Relaxed crystal structures

Pd2Se3S (P21), relaxed in r2SCAN+rVV10:
{"group": "P2_1", "cell": {"a": 5.69, "b": 5.808, "c": 7.704, "beta": 90.97}, "sites": [["Pd", "2a", 0.4884, 0.002, 0.2431], ["Pd", "2a", -0.0055, 0.494, 0.2436], ["S", "2a", 0.1043, 0.1187, 0.1669], ["Se", "2a", 0.8878, 0.8835, 0.3334], ["Se", "2a", 0.6041, 0.3846, 0.3433], ["Se", "2a", 0.3809, 0.6157, 0.1458]]}

Pd2Se3S (P21), relaxed in optB88-vdW:
{"group": "P2_1", "cell": {"a": 5.765, "b": 5.883, "c": 7.696, "beta": 90.7}, "sites": [["Pd", "2a", 0.4888, 0.002, 0.2432], ["Pd", "2a", -0.0047, 0.4939, 0.2446], ["S", "2a", 0.1055, 0.1192, 0.1653], ["Se", "2a", 0.8875, 0.8834, 0.3361], ["Se", "2a", 0.6042, 0.3845, 0.3463], ["Se", "2a", 0.3815, 0.6158, 0.1433]]}

Ni2Se3S (P21), relaxed in r2SCAN+rVV10:
{"group": "P2_1", "cell": {"a": 5.496, "b": 5.583, "c": 6.98, "beta": 90.2}, "sites": [["Ni", "2a", 0.4983, 0.002, 0.213], ["Ni", "2a", -0.0067, 0.4888, 0.2132], ["S", "2a", 0.1184, 0.1187, 0.1527], ["Se", "2a", 0.8789, 0.8643, 0.3259], ["Se", "2a", 0.6228, 0.3656, 0.338], ["Se", "2a", 0.3788, 0.6168, 0.1337]]}

NiSe2 (Pa-3), no spin, relaxed in r2SCAN+rVV10:
{"group": "Pa-3", "cell": {"a": 5.887}, "sites": [["Ni", "4a", 0, 0, 0], ["Se", "8c", 0.378, 0.378, 0.378]]}

Ge2SiSe3 (Cm), relaxed in r2SCAN+rVV10:
{"group": "Cm", "cell": {"a": 6.71, "b": 11.626, "c": 4.095, "beta": 123.01}, "sites": [["Si", "2a", 0.005, 0, 0.014], ["Ge", "4b", -0.004, 0.3316, -0.0081], ["Se", "2a", 0.4488, 0, 0.3785], ["Se", "4b", 0.9668, 0.1619, 0.3892]]}

Ag2TeSe3 (P63cm), relaxed in r2SCAN+rVV10:
{"group": "P6_3cm", "cell": {"a": 6.736, "c": 7.257}, "sites": [["Te", "2a", 0, 0, 0], ["Ag", "4b", "1/3", "2/3", 0.0831], ["Se", "6c", 0.3408, 0, 0.3399]]}

Cu2TeSe3 (P63cm), relaxed in r2SCAN+rVV10:
{"group": "P6_3cm", "cell": {"a": 6.82, "c": 7.24}, "sites": [["Te", "2a", 0, 0, 0], ["Cu", "4b", "1/3", "2/3", 0.1432], ["Se", "6c", 0.3299, 0, 0.1921]]}

Pd2Se3S (P-3m1), relaxed in r2SCAN+rVV10:
{"group": "P-3m1", "cell": {"a": 7.399, "c": 4.888}, "sites": [["Pd", "1a", 0, 0, 0], ["Pd", "3e", 0.5, 0, 0], ["S", "2d", "1/3", "2/3", 0.2245], ["Se", "6i", 0.8351, 0.1649, 0.275]]}

Pd2Se3S (P-1), relaxed in r2SCAN+rVV10:
{"group": "P-1", "cell": {"a": 5.683, "b": 5.804, "c": 7.718, "alpha": 89.79, "beta": 90.99, "gamma": 89.79}, "sites": [["Pd", "1a", 0, 0, 0], ["Pd", "1e", 0.5, 0.5, 0], ["Pd", "1f", 0.5, 0, 0.5], ["Pd", "1g", 0, 0.5, 0.5], ["S", "2i", 0.1076, 0.1151, 0.4305], ["Se", "2i", 0.6116, 0.3849, 0.5987], ["Se", "2i", 0.3893, 0.8845, 0.9008], ["Se", "2i", 0.8937, 0.6171, 0.0978]]}
